Relaxed structures from a DFT study of interstitial H at the C core of the basal 30° Shockley partial in SiC (P63mc)

They can include metastable forms and reference structures, such as a clean host or a free molecule. Learned potentials proposed many of the starting structures, and made any amorphous part.

The defect in the dipole's cell (C448HSi448, charge -1), relaxed in r2SCAN:
897
Lattice="19.1785 -20.1684 -0.681 18.2296 20.1684 0.7312 0 0 12.3107" pbc="T T T"
Si 11.882 0.254 0.039
Si 20.818 -2.201 0.133
C 15.425 -0.334 0.071
C 17.263 -17.959 0.193
Si 20.827 -17.333 0.196
C 20.88 -15.442 0.25
C 20.897 -5.356 0.242
Si 19.105 -4.73 0.229
C 19.055 -2.836 0.159
C 24.431 -2.802 0.185
Si 15.502 -2.222 0.185
Si 26.206 -2.14 0.196
C 15.547 -15.436 0.286
Si 19.108 -14.81 0.26
C 19.136 -12.915 0.291
C 24.499 -12.929 0.314
Si 15.582 -12.291 0.325
Si 20.922 -12.291 0.292
C 15.591 -10.408 0.325
C 20.93 -10.4 0.303
Si 17.368 -9.775 0.302
Si 22.712 -9.765 0.324
C 17.364 -7.883 0.284
C 22.705 -7.863 0.317
Si 15.584 -7.265 0.298
Si 20.917 -7.246 0.284
C 15.57 -5.382 0.269
Si 13.789 -4.763 0.308
Si 24.472 -4.699 0.278
C 13.762 -2.875 0.263
C 13.802 -12.906 0.365
C 10.255 -10.394 0.429
C 26.286 -10.406 0.384
Si 12.035 -9.777 0.376
C 12.033 -7.899 0.356
Si 10.251 -7.292 0.416
Si 26.283 -7.215 0.392
C 10.248 -5.43 0.418
C 26.279 -5.302 0.359
Si 10.263 -2.326 0.351
Si 28.069 -9.772 0.451
C 28.065 -7.858 0.477
Si 8.482 -4.782 0.502
Si 29.893 -4.702 0.543
C 8.488 -2.905 0.546
C 31.671 -5.353 0.597
C 29.937 -2.804 0.604
Si 8.673 0.224 0.645
C 3.208 -2.847 0.666
Si 4.987 -2.22 0.653
Si 31.75 -2.194 0.69
C 5.034 -0.327 0.742
C 31.876 -0.299 0.837
Si 3.303 0.313 0.774
Si 35.415 0.319 0.84
Si 30.139 0.342 0.91
C 3.412 2.204 0.875
Si 7.049 2.777 0.944
C 8.845 2.107 0.997
C 30.199 2.24 1.026
Si 33.735 2.844 0.962
C 7.087 4.681 0.998
Si 5.302 5.333 0.966
Si 7.11 7.856 1.041
Si 28.477 2.97 1.142
Si 10.698 5.292 1.122
Si 32.013 5.373 1.07
C 10.689 7.21 1.123
C 12.503 4.689 1.25
C 28.488 4.826 1.163
Si 26.707 5.42 1.241
C 26.706 7.296 1.232
Si 12.471 7.849 1.204
Si 28.485 7.904 1.174
C 12.463 9.751 1.215
Si 24.925 10.4 1.229
C 24.927 12.28 1.226
Si 12.471 12.92 1.248
C 24.998 2.251 1.315
Si 12.534 2.791 1.343
C 23.181 4.752 1.322
Si 16.075 5.346 1.326
Si 21.403 5.372 1.342
C 16.051 7.244 1.283
C 21.383 7.264 1.31
Si 17.826 7.874 1.304
Si 23.152 7.897 1.285
C 17.817 9.764 1.292
C 23.148 9.776 1.267
Si 14.247 10.387 1.261
Si 19.595 10.398 1.293
C 14.251 12.289 1.282
C 19.601 12.291 1.301
Si 17.826 12.914 1.309
Si 23.157 12.909 1.271
C 17.849 14.803 1.341
C 23.17 14.79 1.302
Si 16.078 15.436 1.34
Si 21.407 15.431 1.339
Si 25.073 0.351 1.437
C 14.354 2.19 1.412
C 19.708 2.214 1.427
Si 17.917 2.834 1.426
Si 23.222 2.864 1.372
C 17.865 4.725 1.357
C 16.127 17.332 1.401
Si 17.917 17.962 1.419
C 23.344 -0.299 1.526
Si 19.806 0.319 1.536
C 17.993 19.858 1.499
C 12.741 -0.354 1.637
C 18.059 -0.322 1.577
Si 14.482 0.293 1.575
C 19.924 -17.96 1.722
Si 18.162 -17.331 1.74
C 16.394 -2.847 1.733
C 21.731 -2.825 1.695
Si 18.149 -2.211 1.686
Si 23.5 -2.184 1.689
C 18.21 -15.441 1.794
Si 16.442 -14.807 1.825
Si 21.788 -14.816 1.798
C 21.814 -12.916 1.829
Si 18.248 -12.291 1.835
C 18.257 -10.404 1.84
Si 20.036 -9.77 1.839
C 14.699 -7.889 1.846
C 20.029 -7.874 1.825
Si 18.246 -7.254 1.816
C 18.226 -5.367 1.78
C 23.581 -5.337 1.819
Si 16.439 -4.739 1.792
Si 21.781 -4.72 1.775
C 27.205 -2.724 1.816
Si 12.841 -2.239 1.787
C 16.467 -12.915 1.856
Si 12.921 -12.276 1.915
Si 23.604 -12.298 1.851
C 12.926 -10.4 1.908
C 23.607 -10.399 1.869
Si 14.702 -9.775 1.867
Si 25.392 -9.764 1.914
C 25.386 -7.85 1.92
Si 12.919 -7.273 1.882
Si 23.596 -7.233 1.861
C 12.91 -5.399 1.863
Si 11.133 -4.777 1.929
Si 27.189 -4.657 1.904
C 11.112 -2.904 1.913
Si 9.363 -9.772 1.978
C 9.362 -7.897 1.966
Si 7.589 -7.271 2.025
Si 28.964 -7.228 2.034
C 7.595 -5.4 2.048
C 28.974 -5.321 2.051
Si 5.836 -4.748 2.107
Si 7.643 -2.24 2.12
Si 29.049 -2.162 2.144
Si 32.579 -4.725 2.16
C 5.86 -2.861 2.163
C 32.628 -2.827 2.228
Si 2.345 -2.209 2.22
C 7.709 -0.357 2.188
Si 34.427 -2.203 2.268
C 2.412 -0.314 2.3
Si 0.662 0.317 2.32
Si 5.977 0.289 2.271
Si 27.633 0.549 2.347
C 34.514 -0.308 2.367
Si 32.758 0.327 2.403
C 6.107 2.179 2.446
Si 4.337 2.821 2.431
C 29.271 -0.296 2.455
C 32.84 2.217 2.496
C 4.387 4.715 2.488
Si 9.796 2.712 2.615
Si 31.089 2.86 2.567
C 9.793 4.644 2.624
C 31.121 4.748 2.615
Si 8.003 5.302 2.56
C 8.006 7.219 2.585
C 27.618 2.367 2.705
Si 29.367 5.418 2.695
C 29.374 7.294 2.704
Si 9.791 7.844 2.653
C 9.785 9.753 2.679
Si 11.568 10.388 2.745
Si 25.85 2.917 2.825
C 25.825 4.79 2.798
Si 13.392 5.325 2.799
Si 24.052 5.397 2.845
C 13.374 7.23 2.76
C 18.72 7.254 2.85
C 24.042 7.281 2.821
Si 15.152 7.863 2.81
Si 20.492 7.884 2.846
Si 25.816 7.904 2.778
C 15.143 9.757 2.806
C 20.485 9.77 2.83
C 25.814 9.777 2.76
Si 16.924 10.392 2.829
Si 22.261 10.403 2.811
C 11.568 12.298 2.772
C 16.93 12.289 2.843
C 22.266 12.29 2.814
Si 15.151 12.913 2.831
Si 20.494 12.915 2.841
C 11.635 2.162 2.873
C 22.357 2.229 2.93
Si 15.236 2.818 2.948
C 15.19 4.711 2.866
C 20.527 4.735 2.893
Si 18.743 5.359 2.889
C 15.175 14.805 2.863
C 20.514 14.801 2.873
Si 18.747 15.435 2.89
C 18.79 17.329 2.948
C 26.054 -0.249 2.99
Si 22.446 0.334 3.046
C 17.038 2.204 2.975
Si 20.576 2.846 2.952
C 15.392 -0.333 3.138
C 20.702 -0.313 3.092
Si 17.141 0.308 3.094
C 19.052 -2.836 3.238
Si 20.814 -2.201 3.212
Si 11.792 0.263 3.151
C 17.264 -17.959 3.27
Si 20.832 -17.335 3.273
C 20.883 -15.444 3.327
Si 19.11 -14.811 3.338
C 15.56 -5.376 3.346
C 20.896 -5.356 3.321
Si 19.103 -4.73 3.307
C 13.734 -2.861 3.334
C 24.448 -2.789 3.261
Si 15.482 -2.22 3.259
Si 26.235 -2.12 3.28
C 15.548 -15.436 3.363
C 13.803 -12.905 3.442
C 19.137 -12.915 3.369
C 24.497 -12.926 3.392
Si 15.582 -12.289 3.402
Si 20.923 -12.292 3.369
C 15.59 -10.405 3.402
C 20.929 -10.4 3.38
Si 17.366 -9.772 3.379
Si 22.712 -9.766 3.401
C 12.032 -7.891 3.433
C 17.36 -7.88 3.361
C 22.704 -7.864 3.395
Si 15.579 -7.259 3.375
Si 20.916 -7.246 3.362
C 26.281 -5.302 3.434
Si 13.777 -4.75 3.382
Si 24.478 -4.692 3.355
C 10.221 -0.477 3.39
C 10.255 -10.39 3.507
C 26.286 -10.406 3.462
Si 12.034 -9.771 3.453
Si 28.069 -9.772 3.528
Si 10.253 -7.273 3.489
Si 26.284 -7.215 3.469
C 10.252 -5.403 3.491
Si 10.234 -2.256 3.479
C 28.065 -7.858 3.554
Si 8.481 -4.771 3.58
Si 29.891 -4.703 3.626
C 8.479 -2.904 3.632
C 31.67 -5.353 3.675
C 3.218 -2.844 3.742
C 29.933 -2.806 3.694
Si 5.002 -2.219 3.724
Si 31.745 -2.19 3.775
C 5.075 -0.326 3.807
Si 8.66 0.246 3.761
Si 3.327 0.31 3.845
C 31.856 -0.296 3.934
Si 35.418 0.319 3.917
Si 30.099 0.35 4.006
C 3.421 2.201 3.95
Si 7.044 2.79 4.019
Si 33.735 2.844 4.039
Si 5.299 5.337 4.043
C 8.822 2.134 4.079
C 30.201 2.238 4.11
C 7.08 4.69 4.075
Si 32.015 5.373 4.147
Si 7.109 7.856 4.118
Si 28.472 2.927 4.229
C 28.483 4.801 4.245
Si 10.696 5.29 4.197
C 10.688 7.209 4.201
C 12.5 4.688 4.331
Si 26.71 5.415 4.319
C 26.707 7.294 4.31
Si 12.47 7.847 4.283
Si 28.485 7.908 4.251
C 12.463 9.751 4.293
C 23.148 9.776 4.344
Si 14.247 10.386 4.339
Si 24.926 10.403 4.306
C 24.928 12.283 4.302
Si 12.47 12.919 4.326
Si 23.159 12.912 4.348
C 24.997 2.26 4.389
Si 12.529 2.788 4.416
Si 23.223 2.865 4.446
C 17.864 4.724 4.435
C 23.181 4.753 4.399
Si 16.073 5.345 4.404
Si 21.403 5.373 4.419
C 16.051 7.243 4.361
C 21.383 7.264 4.387
Si 17.826 7.874 4.382
Si 23.152 7.898 4.362
C 17.816 9.764 4.37
Si 19.595 10.398 4.371
C 14.251 12.289 4.36
C 19.601 12.291 4.379
Si 17.826 12.914 4.387
C 17.85 14.803 4.419
C 23.174 14.793 4.378
Si 16.079 15.436 4.417
Si 21.411 15.433 4.415
Si 25.112 0.368 4.497
C 14.352 2.19 4.494
C 19.705 2.214 4.506
Si 17.914 2.833 4.504
C 16.128 17.331 4.479
Si 17.919 17.962 4.497
C 23.364 -0.291 4.586
Si 19.797 0.318 4.612
C 17.996 19.857 4.577
C 12.763 -0.353 4.733
C 18.045 -0.322 4.652
Si 14.486 0.293 4.666
C 19.927 -17.961 4.799
Si 18.163 -17.332 4.817
C 16.383 -2.844 4.808
C 21.735 -2.822 4.769
Si 18.141 -2.211 4.762
Si 23.505 -2.176 4.761
C 18.211 -15.442 4.872
Si 16.442 -14.807 4.902
Si 21.787 -14.815 4.876
C 16.467 -12.914 4.933
C 21.814 -12.916 4.907
Si 18.248 -12.291 4.912
Si 23.603 -12.296 4.929
C 18.257 -10.403 4.917
C 23.607 -10.398 4.947
Si 14.702 -9.772 4.944
Si 20.036 -9.769 4.916
C 14.697 -7.887 4.924
C 20.028 -7.873 4.902
Si 18.244 -7.253 4.894
Si 23.596 -7.233 4.937
C 12.907 -5.394 4.942
C 18.221 -5.365 4.857
C 23.582 -5.337 4.893
Si 16.433 -4.737 4.869
Si 21.783 -4.718 4.851
C 27.196 -2.734 4.897
Si 12.836 -2.234 4.875
Si 12.921 -12.274 4.991
C 12.926 -10.397 4.984
Si 25.392 -9.763 4.991
C 9.365 -7.888 5.041
C 25.387 -7.85 4.997
Si 12.918 -7.268 4.96
Si 11.131 -4.775 5.018
Si 27.187 -4.661 4.982
C 11.105 -2.909 5.023
Si 9.365 -9.766 5.053
Si 7.589 -7.27 5.101
Si 28.963 -7.229 5.112
C 7.594 -5.4 5.125
C 28.971 -5.324 5.13
Si 5.836 -4.747 5.185
Si 32.581 -4.726 5.237
C 5.859 -2.86 5.245
Si 7.637 -2.241 5.198
Si 29.02 -2.15 5.223
C 32.633 -2.83 5.304
Si 2.353 -2.209 5.296
Si 34.43 -2.203 5.344
C 7.702 -0.351 5.292
C 2.428 -0.314 5.374
C 34.522 -0.308 5.442
Si 0.669 0.316 5.396
Si 5.976 0.294 5.361
C 29.159 -0.265 5.516
Si 32.77 0.329 5.472
C 6.105 2.185 5.525
Si 4.336 2.824 5.509
C 32.844 2.219 5.574
Si 31.093 2.862 5.641
C 4.385 4.717 5.566
Si 7.998 5.306 5.637
Si 9.779 2.726 5.686
C 9.79 4.648 5.704
C 31.123 4.75 5.691
C 8.005 7.221 5.663
Si 9.791 7.844 5.731
C 27.589 2.371 5.778
Si 29.369 5.42 5.764
C 13.373 7.227 5.839
C 29.375 7.296 5.778
C 9.785 9.752 5.757
C 25.815 9.78 5.837
Si 11.567 10.388 5.823
C 11.567 12.297 5.85
C 11.618 2.15 5.949
Si 25.835 2.928 5.899
C 15.189 4.711 5.946
C 25.82 4.797 5.877
Si 13.389 5.32 5.878
Si 24.049 5.401 5.922
C 18.721 7.254 5.927
C 24.041 7.284 5.899
Si 15.151 7.862 5.888
Si 20.492 7.884 5.923
Si 25.816 7.906 5.854
C 15.142 9.756 5.884
C 20.485 9.77 5.908
Si 16.923 10.392 5.907
Si 22.261 10.404 5.888
C 16.93 12.289 5.921
C 22.267 12.292 5.89
Si 15.151 12.912 5.909
Si 20.495 12.916 5.918
C 15.176 14.804 5.94
C 20.516 14.802 5.95
C 25.947 -0.287 6.046
C 22.361 2.228 6.006
Si 15.233 2.817 6.027
Si 20.578 2.846 6.028
C 20.528 4.735 5.97
Si 18.745 5.359 5.966
Si 18.749 15.436 5.967
C 18.794 17.33 6.025
Si 22.457 0.334 6.112
Si 27.588 0.553 6.142
C 17.037 2.204 6.055
C 15.395 -0.332 6.229
C 20.71 -0.313 6.163
Si 11.824 0.265 6.229
Si 17.142 0.308 6.177
C 17.264 -17.959 6.348
C 19.053 -2.836 6.311
C 24.431 -2.802 6.34
Si 15.482 -2.22 6.341
Si 20.817 -2.201 6.286
Si 20.832 -17.335 6.351
C 15.548 -15.437 6.441
C 20.882 -15.444 6.405
Si 19.11 -14.811 6.415
C 19.137 -12.915 6.446
Si 20.922 -12.292 6.447
C 17.36 -7.881 6.438
Si 20.917 -7.246 6.438
C 15.559 -5.376 6.424
C 20.896 -5.355 6.396
Si 19.104 -4.73 6.383
Si 24.472 -4.699 6.433
C 13.733 -2.861 6.419
Si 26.207 -2.139 6.352
C 13.802 -12.906 6.519
C 24.496 -12.924 6.47
Si 15.581 -12.289 6.479
C 15.59 -10.405 6.478
C 20.93 -10.4 6.458
C 26.285 -10.405 6.54
Si 12.034 -9.772 6.53
Si 17.366 -9.773 6.457
Si 22.712 -9.765 6.479
C 12.031 -7.891 6.511
C 22.705 -7.863 6.472
Si 15.579 -7.259 6.453
Si 26.283 -7.215 6.547
C 26.279 -5.302 6.514
Si 13.775 -4.75 6.463
C 10.255 -10.391 6.582
Si 28.069 -9.772 6.606
C 28.065 -7.858 6.632
Si 10.253 -7.275 6.57
C 10.25 -5.402 6.58
Si 10.234 -2.329 6.596
Si 8.475 -4.782 6.66
Si 29.893 -4.702 6.699
C 8.472 -2.911 6.715
C 31.67 -5.353 6.752
C 3.219 -2.844 6.822
C 29.937 -2.804 6.759
Si 5.004 -2.219 6.806
Si 31.75 -2.194 6.845
C 10.232 -0.488 6.774
Si 8.582 0.269 6.85
C 5.082 -0.325 6.898
Si 3.329 0.31 6.928
C 31.875 -0.299 6.992
Si 35.416 0.319 6.994
C 3.421 2.202 7.029
Si 30.139 0.342 7.066
Si 7.033 2.8 7.099
Si 33.735 2.843 7.117
Si 5.296 5.34 7.121
C 8.811 2.138 7.156
C 30.198 2.24 7.181
C 7.077 4.695 7.154
Si 32.014 5.373 7.225
Si 7.109 7.857 7.196
Si 28.477 2.97 7.297
C 28.488 4.826 7.318
Si 10.694 5.288 7.276
C 10.688 7.207 7.279
Si 28.485 7.905 7.328
C 12.496 4.676 7.41
Si 26.707 5.421 7.396
C 16.052 7.244 7.438
C 26.706 7.297 7.387
Si 12.47 7.848 7.36
Si 23.152 7.897 7.44
C 12.463 9.751 7.371
C 17.817 9.764 7.448
C 23.148 9.776 7.422
Si 14.246 10.386 7.417
Si 19.595 10.399 7.448
Si 24.926 10.402 7.383
C 14.251 12.288 7.437
C 24.928 12.282 7.379
Si 12.47 12.92 7.403
Si 23.159 12.912 7.426
C 24.998 2.251 7.47
Si 12.519 2.772 7.502
Si 23.223 2.864 7.526
C 17.866 4.725 7.512
C 23.181 4.752 7.477
Si 16.075 5.346 7.48
Si 21.403 5.372 7.497
C 21.383 7.264 7.464
Si 17.826 7.874 7.459
C 19.602 12.292 7.456
Si 17.826 12.914 7.464
C 17.85 14.803 7.496
C 23.174 14.794 7.457
Si 16.079 15.436 7.495
Si 21.411 15.433 7.493
Si 25.073 0.351 7.591
C 14.346 2.185 7.575
C 19.709 2.214 7.581
Si 17.918 2.834 7.579
C 16.128 17.332 7.556
Si 17.919 17.962 7.574
C 18.062 -0.323 7.724
C 23.344 -0.299 7.68
Si 19.807 0.318 7.686
C 17.995 19.858 7.652
C 21.731 -2.825 7.848
Si 18.149 -2.212 7.836
Si 23.5 -2.183 7.843
Si 14.483 0.289 7.758
C 19.925 -17.961 7.876
Si 18.162 -17.331 7.895
C 18.21 -15.441 7.949
C 18.225 -5.367 7.933
Si 16.439 -4.74 7.945
Si 21.781 -4.72 7.929
C 16.394 -2.849 7.881
H 10.408 -0.439 7.855
C 12.739 -0.356 7.854
Si 16.442 -14.807 7.979
Si 21.787 -14.815 7.954
C 16.467 -12.915 8.009
C 21.814 -12.916 7.984
Si 18.248 -12.292 7.989
Si 23.603 -12.295 8.007
C 18.258 -10.404 7.994
C 23.607 -10.397 8.025
Si 14.702 -9.775 8.022
Si 20.036 -9.77 7.993
C 14.698 -7.888 8.002
C 20.029 -7.874 7.979
Si 12.918 -7.273 8.039
Si 18.246 -7.254 7.971
Si 23.596 -7.233 8.016
C 12.907 -5.398 8.023
C 23.581 -5.337 7.974
C 27.205 -2.724 7.971
Si 12.843 -2.242 7.967
Si 12.921 -12.276 8.069
C 12.926 -10.4 8.061
Si 9.363 -9.773 8.129
Si 25.392 -9.763 8.069
C 9.361 -7.898 8.116
C 25.386 -7.85 8.075
Si 11.13 -4.784 8.116
Si 27.189 -4.657 8.059
C 11.101 -2.903 8.145
Si 7.588 -7.275 8.18
Si 28.964 -7.227 8.189
C 7.593 -5.404 8.207
C 28.973 -5.32 8.206
Si 5.835 -4.749 8.265
Si 32.579 -4.725 8.315
C 5.862 -2.859 8.329
Si 7.643 -2.25 8.291
Si 29.049 -2.162 8.299
C 32.628 -2.827 8.383
Si 2.347 -2.209 8.372
Si 34.427 -2.203 8.422
C 7.735 -0.355 8.408
C 2.417 -0.314 8.448
C 34.514 -0.308 8.521
Si 0.664 0.317 8.471
Si 5.983 0.291 8.461
Si 27.633 0.548 8.503
C 29.271 -0.296 8.61
Si 32.757 0.327 8.557
C 6.105 2.183 8.607
Si 4.333 2.823 8.589
C 4.385 4.717 8.645
C 32.84 2.217 8.651
Si 31.089 2.86 8.722
Si 7.996 5.306 8.717
C 8.005 7.221 8.741
Si 9.77 2.722 8.777
C 9.787 4.644 8.783
C 31.121 4.748 8.77
Si 29.367 5.418 8.849
Si 9.791 7.844 8.808
C 9.785 9.752 8.835
C 27.618 2.367 8.86
C 13.374 7.227 8.914
C 29.374 7.294 8.859
Si 25.816 7.904 8.933
C 25.814 9.777 8.915
Si 11.567 10.389 8.9
C 11.567 12.298 8.927
C 11.604 2.127 9.044
Si 25.85 2.917 8.98
C 15.192 4.712 9.02
C 20.528 4.735 9.047
C 25.825 4.79 8.953
Si 13.393 5.322 8.951
Si 18.745 5.359 9.043
Si 24.052 5.397 9
C 18.721 7.254 9.004
C 24.041 7.281 8.976
Si 15.152 7.862 8.965
Si 20.492 7.884 9.001
C 15.142 9.757 8.961
C 20.485 9.77 8.985
Si 16.924 10.392 8.984
Si 22.261 10.404 8.965
C 16.93 12.289 8.998
C 22.266 12.291 8.967
Si 15.151 12.913 8.986
Si 20.495 12.915 8.995
C 15.175 14.805 9.018
C 20.515 14.801 9.026
Si 18.748 15.435 9.044
C 26.053 -0.249 9.145
C 17.044 2.205 9.128
C 22.358 2.229 9.084
Si 15.24 2.82 9.101
Si 20.578 2.846 9.106
C 18.791 17.329 9.102
C 20.704 -0.313 9.244
Si 17.164 0.308 9.245
Si 22.447 0.334 9.199
C 15.431 -0.338 9.29
C 17.263 -17.958 9.424
Si 20.828 -17.334 9.429
C 19.054 -2.837 9.39
C 24.447 -2.789 9.416
Si 15.502 -2.225 9.413
Si 20.815 -2.201 9.366
Si 26.234 -2.12 9.435
Si 11.818 0.244 9.444
C 15.548 -15.436 9.518
C 20.881 -15.442 9.483
Si 19.108 -14.81 9.493
C 19.136 -12.915 9.524
C 24.496 -12.924 9.548
Si 20.922 -12.292 9.525
C 20.929 -10.4 9.535
Si 17.368 -9.775 9.534
C 17.364 -7.883 9.516
Si 15.584 -7.265 9.531
Si 20.917 -7.247 9.517
C 15.569 -5.382 9.501
C 20.896 -5.356 9.475
Si 13.789 -4.765 9.539
Si 19.105 -4.731 9.461
Si 24.478 -4.692 9.51
C 13.76 -2.877 9.489
C 13.803 -12.906 9.597
Si 15.582 -12.291 9.556
C 15.591 -10.408 9.555
C 26.286 -10.405 9.618
Si 12.035 -9.777 9.607
Si 22.712 -9.766 9.557
C 12.033 -7.9 9.589
C 22.704 -7.864 9.551
Si 10.25 -7.294 9.645
Si 26.283 -7.215 9.624
C 26.281 -5.302 9.59
C 10.254 -10.392 9.66
Si 28.069 -9.772 9.684
C 28.065 -7.858 9.709
C 10.246 -5.432 9.655
Si 8.476 -4.792 9.744
C 31.67 -5.353 9.83
Si 29.891 -4.703 9.781
C 8.472 -2.919 9.808
C 29.933 -2.806 9.849
Si 10.238 -2.337 9.763
C 3.211 -2.846 9.898
Si 4.99 -2.22 9.884
Si 31.745 -2.19 9.93
C 5.052 -0.326 9.968
Si 3.311 0.312 10
Si 8.58 0.255 10.022
C 31.856 -0.296 10.089
Si 35.417 0.319 10.07
C 3.415 2.203 10.107
Si 30.099 0.35 10.161
C 8.806 2.135 10.247
Si 7.029 2.798 10.183
Si 33.735 2.844 10.194
C 7.077 4.694 10.233
Si 5.296 5.34 10.2
C 10.222 -0.516 10.307
C 30.201 2.238 10.265
Si 32.015 5.373 10.302
Si 7.109 7.856 10.275
Si 28.472 2.926 10.384
C 28.483 4.801 10.4
Si 10.697 5.29 10.353
C 10.689 7.208 10.356
Si 12.471 7.848 10.437
Si 28.484 7.906 10.406
C 12.463 9.751 10.448
C 24.997 2.26 10.545
C 12.503 4.684 10.481
Si 26.709 5.414 10.474
C 16.052 7.244 10.515
C 21.382 7.264 10.542
C 26.707 7.293 10.465
Si 17.826 7.874 10.537
Si 23.152 7.897 10.517
C 17.817 9.764 10.525
C 23.148 9.776 10.499
Si 14.247 10.387 10.494
Si 19.595 10.398 10.526
Si 24.925 10.4 10.461
C 14.251 12.289 10.515
C 19.602 12.291 10.534
C 24.927 12.28 10.458
Si 12.47 12.92 10.481
Si 17.826 12.914 10.542
Si 23.157 12.91 10.503
C 23.17 14.791 10.533
C 14.362 2.188 10.645
Si 12.535 2.787 10.574
Si 23.223 2.865 10.601
C 17.866 4.725 10.59
C 23.181 4.753 10.554
Si 16.076 5.346 10.558
Si 21.403 5.372 10.574
C 17.85 14.803 10.573
Si 16.079 15.436 10.572
Si 21.407 15.431 10.571
C 16.128 17.331 10.633
C 23.363 -0.29 10.742
Si 25.112 0.368 10.653
C 19.709 2.214 10.66
Si 17.919 2.834 10.658
Si 17.918 17.962 10.65
C 17.994 19.858 10.728
C 18.061 -0.322 10.808
Si 14.549 0.291 10.812
Si 19.806 0.319 10.768
C 21.734 -2.822 10.924
Si 18.151 -2.211 10.917
Si 23.505 -2.176 10.916
C 12.86 -0.375 10.897
C 19.923 -17.96 10.954
Si 18.16 -17.331 10.973
C 18.209 -15.441 11.027
Si 21.785 -14.813 11.032
Si 18.247 -7.255 11.049
C 18.227 -5.368 11.012
C 23.582 -5.337 11.049
Si 16.442 -4.741 11.024
Si 21.783 -4.718 11.006
C 16.398 -2.849 10.962
Si 12.881 -2.271 11.033
Si 16.441 -14.807 11.058
C 16.467 -12.915 11.088
C 21.813 -12.915 11.062
Si 12.921 -12.276 11.146
Si 18.248 -12.292 11.068
Si 23.604 -12.297 11.085
C 12.927 -10.401 11.139
C 18.257 -10.404 11.073
C 23.607 -10.398 11.103
Si 14.706 -9.78 11.1
Si 20.036 -9.77 11.071
Si 25.392 -9.763 11.147
C 14.707 -7.899 11.079
C 20.03 -7.875 11.057
Si 12.93 -7.291 11.116
Si 23.596 -7.233 11.092
C 12.932 -5.428 11.098
Si 27.187 -4.661 11.137
C 27.196 -2.734 11.052
Si 9.362 -9.775 11.209
C 9.361 -7.901 11.197
C 25.387 -7.85 11.153
Si 11.155 -4.846 11.177
C 11.173 -3.019 11.182
Si 7.587 -7.277 11.259
Si 28.963 -7.229 11.267
C 7.589 -5.406 11.286
C 28.971 -5.324 11.285
Si 5.828 -4.754 11.343
Si 32.581 -4.726 11.392
C 5.84 -2.869 11.404
Si 7.605 -2.248 11.367
Si 29.02 -2.15 11.378
C 32.633 -2.83 11.459
Si 2.344 -2.209 11.451
Si 34.43 -2.203 11.499
C 7.613 -0.359 11.478
C 2.411 -0.314 11.527
Si 0.66 0.317 11.55
Si 5.923 0.298 11.537
C 34.522 -0.308 11.596
Si 32.77 0.329 11.627
C 29.159 -0.265 11.671
C 6.093 2.186 11.685
C 32.844 2.219 11.729
Si 4.327 2.828 11.669
C 4.383 4.719 11.723
Si 9.797 2.726 11.848
Si 31.093 2.862 11.796
C 31.123 4.75 11.847
Si 8.002 5.303 11.794
C 8.006 7.219 11.819
C 27.589 2.371 11.934
C 9.796 4.647 11.859
Si 29.368 5.42 11.919
C 29.374 7.295 11.933
Si 9.792 7.844 11.886
C 9.785 9.753 11.912
C 25.82 4.796 12.033
Si 13.394 5.324 12.03
C 13.374 7.229 11.991
Si 15.152 7.863 12.042
Si 25.815 7.903 12.01
C 15.143 9.757 12.039
C 25.813 9.776 11.992
Si 11.568 10.388 11.978
Si 22.261 10.403 12.043
C 11.568 12.297 12.005
C 22.266 12.29 12.046
C 10.25 -0.525 12.067
C 11.643 2.149 12.105
Si 25.835 2.928 12.055
C 15.192 4.712 12.099
C 20.528 4.735 12.126
Si 18.745 5.359 12.122
Si 24.049 5.4 12.078
C 18.72 7.254 12.082
C 24.039 7.283 12.054
Si 20.492 7.884 12.079
C 20.485 9.77 12.063
Si 16.924 10.392 12.062
C 16.93 12.289 12.076
Si 15.151 12.912 12.064
Si 20.494 12.915 12.073
C 15.176 14.805 12.095
C 20.514 14.8 12.105
Si 18.747 15.435 12.122
C 25.947 -0.287 12.202
C 17.043 2.205 12.208
C 22.361 2.229 12.162
Si 15.24 2.82 12.18
Si 20.579 2.846 12.184
C 18.789 17.329 12.18
C 20.711 -0.313 12.322
Si 17.16 0.309 12.333
Si 22.458 0.334 12.27
Si 27.588 0.552 12.297
